Relaxed structures from a DFT study of interstitial O at the coincidence interface of tetragonal MoSi2(110) with two sheets of graphene

They can include metastable forms and reference structures, such as a clean host or a free molecule. Learned potentials proposed many of the starting structures, and made any amorphous part.

A periodic cell (C52Mo24OSi48), relaxed in r2SCAN+rVV10 with the first 38 atoms held:
125
Lattice="9.0194 0 0 4.4882 7.8234 0 0.1431 -0.2157 21.3268" pbc="T T T"
C 0.229 -0.022 15.705
C 7.858 0.377 15.692
C 2.656 0.578 15.69
C 1.267 0.98 15.689
C 5.082 1.182 15.696
C 3.694 1.58 15.695
C 7.508 1.781 15.691
C 6.119 2.185 15.692
C 9.935 2.381 15.688
C 8.547 2.784 15.687
C 3.344 2.985 15.715
C 10.973 3.387 15.701
C 5.771 3.59 15.687
C 4.384 3.991 15.701
C 8.198 4.189 15.678
C 6.811 4.592 15.677
C 10.623 4.79 15.678
C 9.237 5.19 15.684
C 4.03 5.392 15.701
C 11.661 5.792 15.689
C 6.461 5.994 15.694
C 5.07 6.396 15.718
C 8.884 6.595 15.711
C 7.495 6.999 15.694
C 11.312 7.197 15.695
C 9.923 7.601 15.713
Si 2.821 0.325 19.046
Si 11.767 5.507 19.044
Si 7.336 0.313 19.058
Si 5.017 1.593 19.059
Si 9.534 1.587 19.059
Mo 2.789 2.919 19.106
Mo 7.305 2.905 19.115
Si 5.071 4.234 19.056
Si 9.578 4.234 19.067
Si 7.263 5.503 19.064
Mo 5.035 6.819 19.105
Mo 9.533 6.828 19.109
Si 2.659 0.526 2.222
Si 7.169 0.525 2.221
Si 4.895 1.821 2.222
Si 9.407 1.821 2.221
Mo 2.644 3.128 2.223
Mo 7.155 3.128 2.223
Si 4.903 4.436 2.222
Si 9.412 4.435 2.221
Si 7.14 5.731 2.223
Si 11.65 5.732 2.222
Mo 4.889 7.04 2.224
Mo 9.398 7.04 2.224
Mo 3.776 1.179 4.48
Mo 8.285 1.177 4.479
Si 1.526 2.481 4.479
Si 6.036 2.48 4.474
Si 3.762 3.776 4.473
Si 8.272 3.776 4.48
Mo 6.022 5.077 4.48
Mo 10.533 5.081 4.478
Si 3.771 6.392 4.474
Si 8.279 6.393 4.473
Si 6.007 7.688 4.473
Si 10.516 7.689 4.474
Si 2.674 0.517 6.748
Si 7.175 0.528 6.744
Mo 2.634 3.121 6.738
Mo 7.163 3.136 6.74
Si 7.122 5.739 6.747
Si 11.642 5.731 6.742
Mo 4.887 7.039 6.705
Mo 9.398 7.042 6.705
Si 4.897 1.818 6.759
Si 9.393 1.802 6.751
Si 4.9 4.439 6.758
Si 9.423 4.455 6.751
Mo 8.29 1.131 8.916
Mo 3.812 1.163 8.911
Si 1.679 2.303 8.921
Si 8.119 3.95 8.925
Mo 5.981 5.09 8.911
Mo 10.527 5.129 8.91
Si 12.767 6.418 8.943
Si 10.534 7.665 8.944
Si 6.054 2.492 9.037
Si 3.744 3.763 9.028
Si 8.301 6.438 8.99
Si 5.981 7.64 9.001
O 9.415 3.131 9.764
C 4.072 0.251 12.403
C 7.887 0.451 12.407
C 6.497 0.853 12.415
C 1.294 1.054 12.424
C 8.924 1.457 12.425
C 3.72 1.656 12.402
C 2.329 2.058 12.425
C 6.148 2.258 12.424
C 4.76 2.659 12.414
C 7.187 3.26 12.441
C 10.999 3.461 12.448
C 4.407 4.061 12.411
C 3.019 4.462 12.424
C 6.837 4.664 12.417
C 5.446 5.066 12.397
C 9.262 5.265 12.437
C 7.873 5.668 12.424
C 11.69 5.867 12.415
C 10.301 6.27 12.419
C 5.095 6.471 12.412
C 12.727 6.87 12.412
C 7.522 7.071 12.414
C 6.133 7.473 12.414
C 9.95 7.674 12.416
C 8.572 2.86 12.46
C 9.612 3.863 12.464
Mo 3.92 0.958 21.31
Mo 8.432 0.954 21.311
Si 1.679 2.27 21.27
Si 6.189 2.268 21.272
Si 3.898 3.556 21.271
Si 8.408 3.555 21.274
Mo 6.164 4.868 21.313
Mo 10.675 4.869 21.311
Si 3.922 6.18 21.268
Si 8.431 6.182 21.273
Si 6.143 7.466 21.269
Si 10.651 7.466 21.27

A periodic cell (C52Mo24OSi48), relaxed in r2SCAN+rVV10 with the first 38 atoms held:
125
Lattice="9.0194 0 0 4.4882 7.8234 0 0.1431 -0.2157 21.3268" pbc="T T T"
C 0.229 -0.022 15.705
C 7.858 0.377 15.692
C 2.656 0.578 15.69
C 1.267 0.98 15.689
C 5.082 1.182 15.696
C 3.694 1.58 15.695
C 7.508 1.781 15.691
C 6.119 2.185 15.692
C 9.935 2.381 15.688
C 8.547 2.784 15.687
C 3.344 2.985 15.715
C 10.973 3.387 15.701
C 5.771 3.59 15.687
C 4.384 3.991 15.701
C 8.198 4.189 15.678
C 6.811 4.592 15.677
C 10.623 4.79 15.678
C 9.237 5.19 15.684
C 4.03 5.392 15.701
C 11.661 5.792 15.689
C 6.461 5.994 15.694
C 5.07 6.396 15.718
C 8.884 6.595 15.711
C 7.495 6.999 15.694
C 11.312 7.197 15.695
C 9.923 7.601 15.713
Si 2.821 0.325 19.046
Si 11.767 5.507 19.044
Si 7.336 0.313 19.058
Si 5.017 1.593 19.059
Si 9.534 1.587 19.059
Mo 2.789 2.919 19.106
Mo 7.305 2.905 19.115
Si 5.071 4.234 19.056
Si 9.578 4.234 19.067
Si 7.263 5.503 19.064
Mo 5.035 6.819 19.105
Mo 9.533 6.828 19.109
Si 2.658 0.527 2.22
Si 7.166 0.526 2.22
Si 4.896 1.823 2.219
Si 9.404 1.822 2.221
Mo 2.644 3.131 2.223
Mo 7.153 3.129 2.222
Si 4.903 4.438 2.221
Si 9.412 4.439 2.221
Si 7.14 5.734 2.222
Si 11.649 5.734 2.221
Mo 4.888 7.041 2.223
Mo 9.398 7.043 2.221
Mo 3.778 1.172 4.476
Mo 8.283 1.18 4.477
Si 1.524 2.484 4.472
Si 6.035 2.484 4.479
Si 3.761 3.78 4.471
Si 8.271 3.779 4.472
Mo 6.025 5.083 4.479
Mo 10.525 5.092 4.479
Si 3.768 6.395 4.471
Si 8.279 6.396 4.472
Si 6.006 7.69 4.472
Si 10.515 7.691 4.478
Si 2.661 0.533 6.74
Si 4.871 1.823 6.748
Si 9.397 1.82 6.742
Mo 2.64 3.132 6.701
Mo 7.141 3.128 6.738
Si 4.901 4.459 6.744
Si 11.646 5.719 6.745
Mo 4.887 7.046 6.703
Mo 9.408 7.049 6.738
Si 7.189 0.53 6.752
Si 9.411 4.437 6.758
Si 7.136 5.739 6.757
Mo 3.738 1.195 8.909
Mo 8.317 1.16 8.916
Si 1.536 2.457 8.942
Si 5.953 2.709 8.918
Mo 6.023 5.128 8.906
Mo 10.522 5.051 8.909
Si 10.585 7.474 8.926
Si 5.99 7.723 8.942
Si 3.707 3.781 8.986
Si 8.247 3.777 9.039
Si 3.815 6.399 8.993
Si 8.297 6.4 9.027
O 6.039 1.186 9.763
C 4.079 0.037 12.441
C 2.689 0.439 12.421
C 8.932 1.24 12.411
C 7.542 1.64 12.44
C 2.34 1.844 12.423
C 9.971 2.245 12.412
C 3.38 2.846 12.435
C 7.193 3.044 12.433
C 5.806 3.444 12.431
C 9.619 3.647 12.407
C 8.231 4.047 12.415
C 3.029 4.249 12.419
C 10.659 4.651 12.402
C 5.454 4.85 12.401
C 4.065 5.253 12.42
C 7.882 5.453 12.412
C 6.493 5.855 12.398
C 10.306 6.056 12.427
C 8.918 6.455 12.432
C 12.734 6.656 12.43
C 11.345 7.059 12.449
C 6.14 7.259 12.415
C 4.753 7.658 12.422
C 6.506 0.637 12.47
C 5.117 1.039 12.469
C 4.767 2.442 12.451
Mo 3.919 0.96 21.309
Mo 8.431 0.955 21.311
Si 1.678 2.271 21.27
Si 6.188 2.269 21.271
Si 3.898 3.557 21.27
Si 8.408 3.555 21.274
Mo 6.165 4.869 21.312
Mo 10.675 4.869 21.311
Si 3.921 6.181 21.268
Si 8.431 6.184 21.273
Si 6.142 7.467 21.268
Si 10.651 7.467 21.27

A periodic cell (C52Mo24OSi48), relaxed in r2SCAN+rVV10 with the first 38 atoms held:
125
Lattice="9.0194 0 0 4.4882 7.8234 0 0.1431 -0.2157 21.3268" pbc="T T T"
C 0.229 -0.022 15.705
C 7.858 0.377 15.692
C 2.656 0.578 15.69
C 1.267 0.98 15.689
C 5.082 1.182 15.696
C 3.694 1.58 15.695
C 7.508 1.781 15.691
C 6.119 2.185 15.692
C 9.935 2.381 15.688
C 8.547 2.784 15.687
C 3.344 2.985 15.715
C 10.973 3.387 15.701
C 5.771 3.59 15.687
C 4.384 3.991 15.701
C 8.198 4.189 15.678
C 6.811 4.592 15.677
C 10.623 4.79 15.678
C 9.237 5.19 15.684
C 4.03 5.392 15.701
C 11.661 5.792 15.689
C 6.461 5.994 15.694
C 5.07 6.396 15.718
C 8.884 6.595 15.711
C 7.495 6.999 15.694
C 11.312 7.197 15.695
C 9.923 7.601 15.713
Si 2.821 0.325 19.046
Si 11.767 5.507 19.044
Si 7.336 0.313 19.058
Si 5.017 1.593 19.059
Si 9.534 1.587 19.059
Mo 2.789 2.919 19.106
Mo 7.305 2.905 19.115
Si 5.071 4.234 19.056
Si 9.578 4.234 19.067
Si 7.263 5.503 19.064
Mo 5.035 6.819 19.105
Mo 9.533 6.828 19.109
Si 2.663 0.522 2.22
Si 7.173 0.521 2.22
Si 4.9 1.817 2.22
Si 9.409 1.817 2.22
Mo 2.648 3.125 2.223
Mo 7.159 3.126 2.221
Si 4.907 4.433 2.221
Si 9.416 4.433 2.22
Si 7.146 5.729 2.22
Si 11.654 5.729 2.22
Mo 4.894 7.037 2.223
Mo 9.402 7.037 2.221
Mo 3.788 1.164 4.477
Mo 8.288 1.173 4.478
Si 1.532 2.476 4.47
Si 6.042 2.477 4.471
Si 3.769 3.771 4.472
Si 8.278 3.772 4.478
Mo 6.03 5.076 4.477
Mo 10.535 5.084 4.476
Si 3.776 6.389 4.472
Si 8.286 6.388 4.478
Si 6.012 7.684 4.47
Si 10.522 7.683 4.471
Si 2.667 0.537 6.742
Si 9.412 1.797 6.744
Mo 2.652 3.125 6.701
Mo 7.174 3.129 6.737
Si 4.916 4.436 6.741
Si 9.443 4.432 6.75
Si 11.652 5.723 6.743
Mo 4.895 7.033 6.703
Mo 9.395 7.028 6.736
Si 7.178 0.516 6.755
Si 4.902 1.818 6.751
Si 7.125 5.725 6.751
Mo 8.287 1.132 8.904
Mo 3.798 1.202 8.896
Si 8.355 3.549 8.927
Si 3.757 3.8 8.938
Mo 5.992 5.099 8.915
Mo 10.572 5.056 8.915
Si 8.211 6.608 8.922
Si 1.588 2.473 8.991
Si 6.065 2.479 9.019
Si 3.788 6.359 8.95
Si 5.963 7.681 8.991
Si 10.506 7.676 9.026
O 8.3 5.081 9.763
C 0.161 -0.056 12.427
C 3.975 0.145 12.441
C 2.586 0.548 12.439
C 6.402 0.746 12.435
C 5.014 1.148 12.437
C 8.83 1.348 12.422
C 7.44 1.75 12.432
C 2.237 1.952 12.434
C 9.868 2.353 12.429
C 4.664 2.552 12.437
C 3.276 2.955 12.434
C 7.091 3.154 12.45
C 5.703 3.554 12.435
C 9.515 3.755 12.434
C 2.926 4.357 12.418
C 10.554 4.759 12.411
C 5.351 4.959 12.416
C 3.962 5.361 12.419
C 6.391 5.963 12.434
C 10.202 6.165 12.425
C 12.63 6.765 12.424
C 11.241 7.167 12.43
C 6.038 7.369 12.433
C 8.127 4.156 12.462
C 7.777 5.562 12.465
C 8.813 6.564 12.452
Mo 3.922 0.957 21.309
Mo 8.434 0.952 21.311
Si 1.681 2.268 21.27
Si 6.191 2.267 21.272
Si 3.901 3.555 21.269
Si 8.411 3.553 21.273
Mo 6.167 4.867 21.312
Mo 10.678 4.867 21.31
Si 3.924 6.179 21.268
Si 8.433 6.181 21.271
Si 6.145 7.465 21.268
Si 10.653 7.465 21.27

A periodic cell (C52Mo24OSi48), relaxed in r2SCAN+rVV10 with the first 38 atoms held:
125
Lattice="9.0194 0 0 4.4882 7.8234 0 0.1431 -0.2157 21.3268" pbc="T T T"
C 0.229 -0.022 15.705
C 7.858 0.377 15.692
C 2.656 0.578 15.69
C 1.267 0.98 15.689
C 5.082 1.182 15.696
C 3.694 1.58 15.695
C 7.508 1.781 15.691
C 6.119 2.185 15.692
C 9.935 2.381 15.688
C 8.547 2.784 15.687
C 3.344 2.985 15.715
C 10.973 3.387 15.701
C 5.771 3.59 15.687
C 4.384 3.991 15.701
C 8.198 4.189 15.678
C 6.811 4.592 15.677
C 10.623 4.79 15.678
C 9.237 5.19 15.684
C 4.03 5.392 15.701
C 11.661 5.792 15.689
C 6.461 5.994 15.694
C 5.07 6.396 15.718
C 8.884 6.595 15.711
C 7.495 6.999 15.694
C 11.312 7.197 15.695
C 9.923 7.601 15.713
Si 2.821 0.325 19.046
Si 11.767 5.507 19.044
Si 7.336 0.313 19.058
Si 5.017 1.593 19.059
Si 9.534 1.587 19.059
Mo 2.789 2.919 19.106
Mo 7.305 2.905 19.115
Si 5.071 4.234 19.056
Si 9.578 4.234 19.067
Si 7.263 5.503 19.064
Mo 5.035 6.819 19.105
Mo 9.533 6.828 19.109
Si 2.657 0.52 2.219
Si 7.167 0.519 2.219
Si 4.894 1.815 2.22
Si 9.404 1.815 2.221
Mo 2.644 3.124 2.223
Mo 7.153 3.123 2.223
Si 4.902 4.433 2.221
Si 9.412 4.433 2.221
Si 7.139 5.728 2.221
Si 11.65 5.729 2.22
Mo 4.887 7.035 2.221
Mo 9.398 7.036 2.22
Mo 3.777 1.159 4.477
Mo 8.287 1.163 4.476
Si 1.524 2.474 4.471
Si 6.034 2.474 4.471
Si 3.761 3.77 4.47
Si 8.271 3.771 4.472
Mo 6.018 5.084 4.478
Mo 10.527 5.082 4.476
Si 3.768 6.387 4.478
Si 8.279 6.386 4.471
Si 6.004 7.682 4.47
Si 10.514 7.681 4.478
Si 4.876 1.819 6.742
Si 9.396 1.81 6.741
Mo 2.639 3.121 6.7
Mo 7.154 3.12 6.703
Si 4.916 4.421 6.741
Si 9.416 4.43 6.744
Mo 4.875 7.026 6.736
Mo 9.407 7.038 6.738
Si 2.653 0.519 6.752
Si 7.178 0.536 6.751
Si 7.139 5.721 6.755
Si 11.635 5.706 6.751
Si 5.864 0.024 8.928
Mo 3.732 1.17 8.897
Mo 8.283 1.205 8.917
Si 10.52 2.499 8.939
Mo 10.531 5.032 8.915
Mo 6.049 5.061 8.9
Si 3.92 6.207 8.922
Si 6.054 2.514 8.982
Si 3.736 3.719 8.983
Si 8.283 3.745 8.952
Si 8.293 6.389 9.031
Si 5.989 7.659 9.026
O 11.662 7.049 9.764
C 0.306 -0.006 12.432
C 4.122 0.198 12.446
C 2.733 0.599 12.426
C 8.975 1.401 12.408
C 7.584 1.802 12.427
C 2.383 2.005 12.42
C 10.014 2.405 12.41
C 4.81 2.604 12.44
C 3.422 3.007 12.431
C 7.236 3.207 12.436
C 5.849 3.607 12.433
C 9.661 3.808 12.409
C 8.273 4.209 12.425
C 3.072 4.41 12.424
C 10.7 4.813 12.412
C 5.498 5.012 12.419
C 4.108 5.415 12.435
C 7.924 5.614 12.431
C 6.536 6.016 12.425
C 10.349 6.218 12.448
C 8.96 6.617 12.447
C 6.183 7.419 12.428
C 6.547 0.797 12.457
C 5.159 1.2 12.451
C 12.776 6.817 12.459
C 11.386 7.219 12.473
Mo 3.918 0.956 21.309
Mo 8.431 0.952 21.311
Si 1.678 2.267 21.27
Si 6.188 2.266 21.271
Si 3.898 3.554 21.27
Si 8.408 3.552 21.273
Mo 6.165 4.865 21.312
Mo 10.675 4.866 21.31
Si 3.921 6.178 21.267
Si 8.431 6.18 21.272
Si 6.142 7.464 21.269
Si 10.651 7.464 21.27

A periodic cell (C52Mo24Si48), relaxed in r2SCAN+rVV10 with the first 38 atoms held:
124
Lattice="9.0194 0 0 4.4882 7.8234 0 0.1431 -0.2157 21.3268" pbc="T T T"
C 0.229 -0.022 15.705
C 7.858 0.377 15.692
C 2.656 0.578 15.69
C 1.267 0.98 15.689
C 5.082 1.182 15.696
C 3.694 1.58 15.695
C 7.508 1.781 15.691
C 6.119 2.185 15.692
C 9.935 2.381 15.688
C 8.547 2.784 15.687
C 3.344 2.985 15.715
C 10.973 3.387 15.701
C 5.771 3.59 15.687
C 4.384 3.991 15.701
C 8.198 4.189 15.678
C 6.811 4.592 15.677
C 10.623 4.79 15.678
C 9.237 5.19 15.684
C 4.03 5.392 15.701
C 11.661 5.792 15.689
C 6.461 5.994 15.694
C 5.07 6.396 15.718
C 8.884 6.595 15.711
C 7.495 6.999 15.694
C 11.312 7.197 15.695
C 9.923 7.601 15.713
Si 2.821 0.325 19.046
Si 11.767 5.507 19.044
Si 7.336 0.313 19.058
Si 5.017 1.593 19.059
Si 9.534 1.587 19.059
Mo 2.789 2.919 19.106
Mo 7.305 2.905 19.115
Si 5.071 4.234 19.056
Si 9.578 4.234 19.067
Si 7.263 5.503 19.064
Mo 5.035 6.819 19.105
Mo 9.533 6.828 19.109
Si 2.658 0.523 2.23
Si 7.169 0.523 2.23
Si 4.896 1.819 2.23
Si 9.406 1.818 2.231
Mo 2.645 3.127 2.229
Mo 7.154 3.127 2.23
Si 4.903 4.435 2.231
Si 9.413 4.435 2.231
Si 7.14 5.73 2.232
Si 11.65 5.731 2.231
Mo 4.889 7.038 2.229
Mo 9.398 7.039 2.229
Mo 3.777 1.17 4.488
Mo 8.287 1.171 4.488
Si 1.526 2.478 4.488
Si 6.035 2.478 4.488
Si 3.763 3.774 4.488
Si 8.273 3.774 4.489
Mo 6.021 5.082 4.489
Mo 10.531 5.082 4.489
Si 3.77 6.39 4.488
Si 8.28 6.39 4.488
Si 6.007 7.686 4.488
Si 10.517 7.686 4.488
Mo 2.644 3.126 6.73
Mo 7.154 3.127 6.731
Mo 4.887 7.04 6.732
Mo 9.399 7.036 6.731
Si 2.667 0.525 6.768
Si 7.177 0.528 6.77
Si 4.887 1.812 6.767
Si 9.397 1.815 6.77
Si 4.909 4.44 6.769
Si 9.421 4.439 6.772
Si 7.13 5.724 6.77
Si 11.642 5.725 6.772
Mo 3.78 1.159 8.929
Mo 8.288 1.181 8.937
Mo 6.011 5.083 8.936
Mo 10.535 5.08 8.939
Si 1.549 2.493 8.99
Si 6.054 2.489 8.981
Si 3.743 3.758 8.986
Si 8.247 3.769 9
Si 8.301 6.392 8.989
Si 12.807 6.408 9
Si 5.984 7.673 8.989
Si 10.501 7.671 8.985
C 8.957 1.306 12.348
C 10.682 4.717 12.344
C 5.478 4.916 12.345
C 6.516 5.922 12.349
C 0.287 -0.099 12.367
C 4.102 0.102 12.371
C 2.713 0.506 12.367
C 6.529 0.702 12.373
C 5.14 1.105 12.377
C 7.566 1.707 12.359
C 2.364 1.911 12.372
C 9.996 2.311 12.36
C 4.792 2.51 12.382
C 3.404 2.913 12.381
C 7.217 3.112 12.379
C 5.83 3.511 12.372
C 9.642 3.713 12.357
C 8.254 4.113 12.37
C 3.053 4.315 12.364
C 4.088 5.319 12.364
C 7.905 5.519 12.367
C 10.329 6.122 12.359
C 8.94 6.521 12.373
C 12.756 6.722 12.371
C 11.368 7.124 12.374
C 6.163 7.326 12.364
Mo 3.92 0.958 21.313
Mo 8.432 0.954 21.314
Si 1.679 2.269 21.275
Si 6.189 2.267 21.277
Si 3.899 3.556 21.275
Si 8.409 3.554 21.279
Mo 6.165 4.867 21.316
Mo 10.676 4.868 21.314
Si 3.922 6.18 21.273
Si 8.431 6.182 21.277
Si 6.143 7.466 21.274
Si 10.651 7.466 21.275

A slab (C52Mo24OSi48), relaxed in r2SCAN+rVV10 with the first 38 atoms held:
125
Lattice="9.0194 0 0 4.4882 7.8234 0 0 0 30.99" pbc="T T F"
C 7.858 0.377 9.85
C 2.656 0.578 9.848
C 1.267 0.98 9.848
C 7.508 1.781 9.849
C 9.935 2.381 9.847
C 8.547 2.784 9.845
C 5.771 3.59 9.845
C 8.198 4.189 9.836
C 6.811 4.592 9.836
C 10.623 4.79 9.837
C 9.237 5.19 9.842
C 11.661 5.792 9.847
C 5.082 1.182 9.855
C 3.694 1.58 9.854
C 6.119 2.185 9.851
C 3.344 2.985 9.873
C 1.954 3.387 9.86
C 4.384 3.991 9.859
C 4.03 5.392 9.86
C 6.461 5.994 9.852
C 5.07 6.396 9.876
C 8.884 6.595 9.87
C 7.495 6.999 9.852
C 11.312 7.197 9.853
C 9.923 7.601 9.871
C 4.717 7.801 9.863
Si 2.821 0.325 13.205
Si 7.336 0.313 13.216
Si 5.017 1.593 13.217
Si 9.534 1.587 13.218
Si 5.071 4.234 13.215
Si 9.578 4.234 13.225
Si 7.263 5.503 13.223
Si 11.767 5.507 13.202
Mo 2.789 2.919 13.265
Mo 7.305 2.905 13.273
Mo 5.035 6.819 13.263
Mo 9.533 6.828 13.267
C 4.081 0.153 6.489
C 2.692 0.555 6.489
C 6.507 0.755 6.488
C 5.119 1.157 6.489
C 8.934 1.357 6.488
C 7.545 1.758 6.488
C 2.341 1.959 6.489
C 9.972 2.36 6.488
C 4.768 2.561 6.489
C 3.379 2.962 6.489
C 7.194 3.162 6.488
C 5.806 3.564 6.488
C 9.621 3.764 6.487
C 8.233 4.166 6.488
C 3.028 4.366 6.489
C 10.659 4.767 6.488
C 5.455 4.968 6.488
C 4.067 5.369 6.489
C 7.882 5.569 6.488
C 6.493 5.971 6.488
C 10.308 6.171 6.489
C 8.92 6.573 6.489
C 12.735 6.773 6.489
C 11.347 7.175 6.489
C 6.142 7.375 6.489
C 4.754 7.776 6.489
Si 1.679 2.269 15.434
Si 6.189 2.268 15.436
Si 3.899 3.556 15.434
Si 8.409 3.554 15.438
Si 3.923 6.18 15.432
Si 8.431 6.182 15.436
Si 6.143 7.466 15.433
Si 10.652 7.466 15.434
Mo 3.921 0.957 15.471
Mo 8.432 0.954 15.473
Mo 6.165 4.867 15.474
Mo 10.676 4.869 15.472
Si 2.802 0.309 17.717
Si 7.312 0.307 17.714
Si 5.039 1.605 17.717
Si 9.551 1.604 17.716
Mo 2.789 2.912 17.71
Mo 7.299 2.911 17.716
Si 5.046 4.219 17.717
Si 9.558 4.22 17.718
Si 7.285 5.516 17.715
Si 11.795 5.515 17.718
Mo 5.033 6.823 17.716
Mo 9.542 6.824 17.714
Mo 3.916 0.965 19.969
Mo 8.433 0.957 19.972
Si 1.675 2.267 19.972
Si 6.179 2.262 19.979
Si 3.903 3.557 19.973
Si 8.417 3.561 19.979
Mo 6.164 4.866 19.972
Mo 10.681 4.859 19.971
Si 3.913 6.176 19.979
Si 8.425 6.177 19.972
Si 6.153 7.471 19.979
Si 10.66 7.471 19.972
Si 7.326 0.315 22.248
Si 9.535 1.596 22.227
Mo 7.298 2.911 22.226
Si 5.061 4.229 22.227
Si 7.272 5.508 22.248
Mo 5.034 6.823 22.226
Mo 9.541 6.826 22.185
Si 2.819 0.305 22.265
Si 5.035 1.589 22.265
Mo 2.788 2.914 22.259
Si 9.559 4.238 22.263
Si 11.777 5.523 22.263
Mo 3.959 0.892 24.417
Mo 8.451 0.963 24.408
Mo 6.15 4.854 24.408
Mo 10.651 4.91 24.415
Si 8.427 6.167 24.432
Si 10.667 7.465 24.432
Si 1.636 2.241 24.464
Si 6.209 2.255 24.515
Si 3.945 3.578 24.465
Si 8.393 3.557 24.514
Si 3.928 6.195 24.514
Si 6.145 7.442 24.515
O 2.714 3.044 25.633

A slab (C52Mo24OSi48), relaxed in r2SCAN+rVV10 with the first 38 atoms held:
125
Lattice="9.0194 0 0 4.4882 7.8234 0 0 0 30.99" pbc="T T F"
C 7.858 0.377 9.85
C 2.656 0.578 9.848
C 1.267 0.98 9.848
C 7.508 1.781 9.849
C 9.935 2.381 9.847
C 8.547 2.784 9.845
C 5.771 3.59 9.845
C 8.198 4.189 9.836
C 6.811 4.592 9.836
C 10.623 4.79 9.837
C 9.237 5.19 9.842
C 11.661 5.792 9.847
C 5.082 1.182 9.855
C 3.694 1.58 9.854
C 6.119 2.185 9.851
C 3.344 2.985 9.873
C 1.954 3.387 9.86
C 4.384 3.991 9.859
C 4.03 5.392 9.86
C 6.461 5.994 9.852
C 5.07 6.396 9.876
C 8.884 6.595 9.87
C 7.495 6.999 9.852
C 11.312 7.197 9.853
C 9.923 7.601 9.871
C 4.717 7.801 9.863
Si 2.821 0.325 13.205
Si 7.336 0.313 13.216
Si 5.017 1.593 13.217
Si 9.534 1.587 13.218
Si 5.071 4.234 13.215
Si 9.578 4.234 13.225
Si 7.263 5.503 13.223
Si 11.767 5.507 13.202
Mo 2.789 2.919 13.265
Mo 7.305 2.905 13.273
Mo 5.035 6.819 13.263
Mo 9.533 6.828 13.267
C 4.073 0.166 6.483
C 2.685 0.568 6.483
C 6.5 0.768 6.483
C 5.112 1.169 6.483
C 8.927 1.37 6.482
C 7.538 1.771 6.483
C 2.334 1.971 6.483
C 9.965 2.373 6.482
C 4.761 2.573 6.483
C 3.372 2.975 6.484
C 7.187 3.175 6.482
C 5.799 3.577 6.483
C 9.614 3.777 6.482
C 8.226 4.178 6.482
C 3.021 4.379 6.483
C 10.652 4.78 6.483
C 5.448 4.98 6.483
C 4.059 5.382 6.484
C 7.874 5.582 6.482
C 6.486 5.984 6.483
C 10.301 6.184 6.483
C 8.913 6.585 6.483
C 12.728 6.786 6.484
C 11.339 7.187 6.484
C 6.135 7.388 6.483
C 4.747 7.789 6.484
Si 1.679 2.269 15.434
Si 6.189 2.268 15.436
Si 3.899 3.556 15.434
Si 8.409 3.554 15.437
Si 3.923 6.18 15.431
Si 8.431 6.182 15.436
Si 6.143 7.466 15.432
Si 10.652 7.466 15.433
Mo 3.921 0.958 15.472
Mo 8.432 0.953 15.473
Mo 6.165 4.868 15.475
Mo 10.676 4.869 15.473
Si 2.803 0.309 17.716
Si 7.313 0.309 17.716
Si 5.04 1.605 17.716
Si 9.551 1.605 17.716
Mo 2.788 2.912 17.715
Mo 7.299 2.912 17.715
Si 5.047 4.219 17.717
Si 9.556 4.219 17.716
Si 7.284 5.514 17.717
Si 11.794 5.515 17.716
Mo 5.034 6.823 17.716
Mo 9.542 6.824 17.715
Mo 3.92 0.963 19.974
Mo 8.429 0.961 19.973
Si 1.671 2.265 19.981
Si 6.182 2.264 19.974
Si 3.905 3.559 19.974
Si 8.416 3.558 19.982
Mo 6.167 4.86 19.975
Mo 10.678 4.863 19.973
Si 3.915 6.175 19.971
Si 8.425 6.176 19.971
Si 6.151 7.471 19.97
Si 10.66 7.472 19.972
Si 2.82 0.302 22.246
Si 7.321 0.312 22.243
Mo 2.777 2.905 22.244
Mo 7.311 2.919 22.244
Si 7.267 5.522 22.246
Si 11.786 5.512 22.243
Mo 5.03 6.825 22.2
Mo 9.545 6.822 22.2
Si 5.041 1.601 22.26
Si 9.54 1.587 22.261
Si 5.046 4.223 22.26
Si 9.567 4.237 22.261
Mo 3.956 0.942 24.402
Mo 8.432 0.916 24.416
Mo 6.131 4.882 24.402
Mo 10.674 4.908 24.416
Si 3.896 6.2 24.45
Si 1.825 2.098 24.459
Si 8.262 3.727 24.459
Si 8.444 6.219 24.498
Si 6.132 7.429 24.498
Si 10.68 7.447 24.45
Si 6.191 2.283 24.552
Si 3.896 3.541 24.552
O 9.553 2.911 25.324
